Relaxed structures: Fm-3m Rh(110) on Pa-3 MgSe2(110)

6 cells of Rh(110) on 1 of MgSe2(110), with [1-1-1] along [001]; the film is strained by −2.0% and −2.0% in the plane and +1.7% along its normal. The learned potential PET-MAD placed the film on the substrate, for up to three pairs of terminations. DFT then relaxed up to 6 Å on each side of the interface, with the rest of the substrate held and the rest of the film rigid, and the same atoms of each slab alone.

The interface (Mg16Rh54Se32), relaxed in r2SCAN+rVV10:
102
Lattice="6.4411 0 0 0 9.1091 0 0 0 43.2" pbc="T T F"
Se 5.458 2.262 6.737
Se 5.722 5.902 7.675
Se 0.795 7.771 7.74
Mg 3.246 2.304 8.081
Mg 3.304 6.923 8.158
Se 0.571 2.331 8.562
Se 3.967 0.098 9.148
Mg 6.397 4.597 9.945
Mg 0.112 9.101 9.991
Se 2.466 5.49 10.114
Se 3.917 3.616 10.188
Se 2.553 9.108 11.087
Se 5.768 6.844 11.352
Se 5.755 1.307 12.345
Mg 3.22 2.277 12.345
Se 0.686 3.248 12.345
Mg 3.22 6.832 12.345
Se 0.686 6.832 13.316
Se 3.907 4.554 13.652
Mg 0 0 14.623
Se 2.534 0.97 14.623
Mg 0 4.554 14.623
Se 3.907 8.139 14.623
Se 2.534 4.554 15.593
Se 5.755 2.277 15.929
Mg 3.22 2.277 16.9
Se 5.755 5.862 16.9
Mg 3.22 6.832 16.9
Se 0.686 7.802 16.9
Se 0.686 2.277 17.87
Se 3.907 0 18.207
Se 3.934 3.592 19.14
Mg 6.41 4.61 19.093
Se 2.519 5.496 19.16
Mg 0.034 9.068 19.209
Se 2.635 0.021 20.249
Se 5.988 6.832 20.453
Mg 3.561 6.77 21.195
Se 0.775 3.32 21.275
Se 5.771 1.447 21.525
Mg 3.32 2.498 21.477
Mg 6.284 5.449 22.579
Se 3.902 4.719 22.962
Se 2.477 1.294 23.712
Se 0.486 7.716 23.705
Mg 5.895 1.251 24.146
Se 3.638 7.447 24.644
Se 1.235 4.447 24.695
Rh 3.599 5.114 25.5
Rh 3.582 0.636 25.7
Rh 1.467 2.196 25.684
Rh 1.454 6.755 25.712
Rh 5.709 8.181 25.74
Rh 5.666 3.643 25.771
Rh 5.726 1.394 27.059
Rh 3.589 2.91 27.127
Rh 5.708 5.927 27.096
Rh 1.418 8.993 27.119
Rh 1.418 4.436 27.174
Rh 3.57 7.458 27.177
Rh 3.585 0.63 28.434
Rh 1.413 2.149 28.439
Rh 3.57 5.18 28.424
Rh 5.729 8.221 28.434
Rh 5.716 3.658 28.462
Rh 1.422 6.705 28.459
Rh 5.716 1.381 29.819
Rh 3.57 2.901 29.803
Rh 1.429 4.428 29.831
Rh 5.715 5.941 29.811
Rh 3.576 7.465 29.817
Rh 1.427 8.987 29.81
Rh 3.572 0.63 31.179
Rh 1.425 2.148 31.179
Rh 5.719 3.666 31.179
Rh 3.572 5.185 31.179
Rh 1.425 6.703 31.179
Rh 5.719 8.221 31.179
Rh 5.719 1.389 32.49
Rh 3.572 2.908 32.49
Rh 1.425 4.426 32.49
Rh 5.719 5.944 32.49
Rh 3.572 7.462 32.49
Rh 1.425 8.98 32.49
Rh 3.573 0.63 33.873
Rh 1.426 2.148 33.873
Rh 5.72 3.666 33.873
Rh 3.573 5.184 33.873
Rh 1.426 6.703 33.873
Rh 5.72 8.221 33.873
Rh 5.719 1.39 35.249
Rh 3.572 2.909 35.249
Rh 1.425 4.427 35.249
Rh 5.719 5.945 35.249
Rh 3.572 7.463 35.249
Rh 1.425 8.981 35.249
Rh 3.574 0.633 36.489
Rh 1.427 2.152 36.489
Rh 5.721 3.67 36.489
Rh 3.574 5.188 36.489
Rh 1.427 6.706 36.489
Rh 5.721 8.224 36.489

The strained slab of Fm-3m Rh(110) alone (Rh54), relaxed in r2SCAN+rVV10:
54
Lattice="6.4411 0 0 0 9.1091 0 0 0 24" pbc="T T F"
Rh 3.567 0.641 6.678
Rh 1.42 2.159 6.678
Rh 5.714 3.677 6.678
Rh 3.567 5.195 6.678
Rh 1.42 6.713 6.678
Rh 5.714 8.231 6.678
Rh 5.711 1.403 7.923
Rh 3.564 2.921 7.923
Rh 1.417 4.439 7.923
Rh 5.711 5.957 7.923
Rh 3.564 7.476 7.923
Rh 1.417 8.994 7.923
Rh 3.563 0.644 9.293
Rh 1.416 2.163 9.293
Rh 5.71 3.681 9.293
Rh 3.563 5.199 9.293
Rh 1.416 6.717 9.293
Rh 5.71 8.235 9.293
Rh 5.711 1.402 10.675
Rh 3.564 2.921 10.675
Rh 1.417 4.439 10.675
Rh 5.711 5.957 10.675
Rh 3.564 7.475 10.675
Rh 1.417 8.993 10.675
Rh 3.564 0.643 12.012
Rh 1.417 2.161 12.012
Rh 5.711 3.679 12.012
Rh 3.564 5.198 12.012
Rh 1.417 6.716 12.012
Rh 5.711 8.234 12.012
Rh 5.711 1.402 13.323
Rh 3.564 2.921 13.323
Rh 1.417 4.439 13.323
Rh 5.711 5.957 13.323
Rh 3.564 7.475 13.323
Rh 1.417 8.993 13.323
Rh 3.565 0.643 14.706
Rh 1.418 2.161 14.706
Rh 5.712 3.679 14.706
Rh 3.565 5.197 14.706
Rh 1.418 6.716 14.706
Rh 5.712 8.234 14.706
Rh 5.711 1.403 16.082
Rh 3.564 2.922 16.082
Rh 1.417 4.44 16.082
Rh 5.711 5.958 16.082
Rh 3.564 7.476 16.082
Rh 1.417 8.994 16.082
Rh 3.566 0.646 17.322
Rh 1.419 2.165 17.322
Rh 5.713 3.683 17.322
Rh 3.566 5.201 17.322
Rh 1.419 6.719 17.322
Rh 5.713 8.237 17.322
